Relaxed crystal structures

Lu2C3 (I-43d), relaxed in r2SCAN:
{"group": "I-43d", "cell": {"a": 7.969}, "sites": [["Lu", "16c", 0.0497, 0.0497, 0.0497], ["C", "24d", 0.291, 0, 0.25]]}

Lu2BC2 (I4/mmm), relaxed in r2SCAN:
{"group": "I4/mmm", "cell": {"a": 3.489, "c": 10.864}, "sites": [["Lu", "4e", 0, 0, 0.35], ["B", "2a", 0, 0, 0], ["C", "4e", 0, 0, 0.1372]]}

LuB2C2 (Pbam), no spin, relaxed in r2SCAN:
{"group": "Pbam", "cell": {"a": 5.318, "b": 10.267, "c": 3.636}, "sites": [["Lu", "4g", 0.1379, 0.1482, 0], ["C", "4h", 0.3935, 0.0443, 0.5], ["C", "4h", 0.2963, 0.3093, 0.5], ["B", "4h", 0.3557, 0.4647, 0.5], ["B", "4h", 0.4865, 0.1884, 0.5]]}

Lu4BC5 (P4/mmm), relaxed in r2SCAN:
{"group": "P4/mmm", "cell": {"a": 3.484, "c": 10.735}, "sites": [["Lu", "2h", 0.5, 0.5, 0.1509], ["Lu", "2g", 0, 0, 0.3483], ["B", "1a", 0, 0, 0], ["C", "2g", 0, 0, 0.14], ["C", "2h", 0.5, 0.5, 0.3715], ["C", "1d", 0.5, 0.5, 0.5]]}

LuBC (Cmcm), relaxed in r2SCAN:
{"group": "Cmcm", "cell": {"a": 3.506, "b": 12.165, "c": 3.343}, "sites": [["Lu", "4c", 0, 0.1492, 0.25], ["B", "4c", 0, 0.4603, 0.25], ["C", "4c", 0, 0.3388, 0.25]]}

Lu2B3C3 (Pmc21), no spin, relaxed in r2SCAN:
{"group": "Pmc2_1", "cell": {"a": 3.681, "b": 6.549, "c": 6.515}, "sites": [["Lu", "2a", 0, 0.0487, 0.811], ["Lu", "2a", 0, 0.4448, 0.2008], ["B", "2b", 0.5, 0.8374, 0.5937], ["C", "2b", 0.5, 0.6619, 0.4104], ["B", "2b", 0.5, 0.7132, 0.1698], ["B", "2b", 0.5, 0.7742, 0.8471], ["C", "2b", 0.5, 0.9248, 0.045], ["C", "2b", 0.5, 0.5614, 0.9697]]}

Lu3B2C3 (Cmcm), relaxed in r2SCAN:
{"group": "Cmcm", "cell": {"a": 3.484, "b": 34.106, "c": 3.425}, "sites": [["Lu", "4c", 0, 0.0513, 0.25], ["Lu", "4c", 0, 0.3785, 0.25], ["Lu", "4c", 0, 0.2823, 0.25], ["B", "4c", 0, 0.4863, 0.25], ["B", "4c", 0, 0.1704, 0.25], ["C", "4c", 0, 0.4424, 0.25], ["C", "4c", 0, 0.1275, 0.25], ["C", "4c", 0, 0.2143, 0.25]]}

Lu3C4 (P4/mmm), no spin, relaxed in r2SCAN:
{"group": "P4/mmm", "cell": {"a": 3.501, "c": 7.753}, "sites": [["Lu", "1a", 0, 0, 0], ["Lu", "2h", 0.5, 0.5, 0.287], ["C", "1c", 0.5, 0.5, 0], ["C", "2g", 0, 0, 0.3241], ["C", "1b", 0, 0, 0.5]]}

Lu3C4 (P4/mmm), relaxed in r2SCAN:
{"group": "P4/mmm", "cell": {"a": 3.501, "c": 7.753}, "sites": [["Lu", "1a", 0, 0, 0], ["Lu", "2h", 0.5, 0.5, 0.287], ["C", "1c", 0.5, 0.5, 0], ["C", "2g", 0, 0, 0.3241], ["C", "1b", 0, 0, 0.5]]}
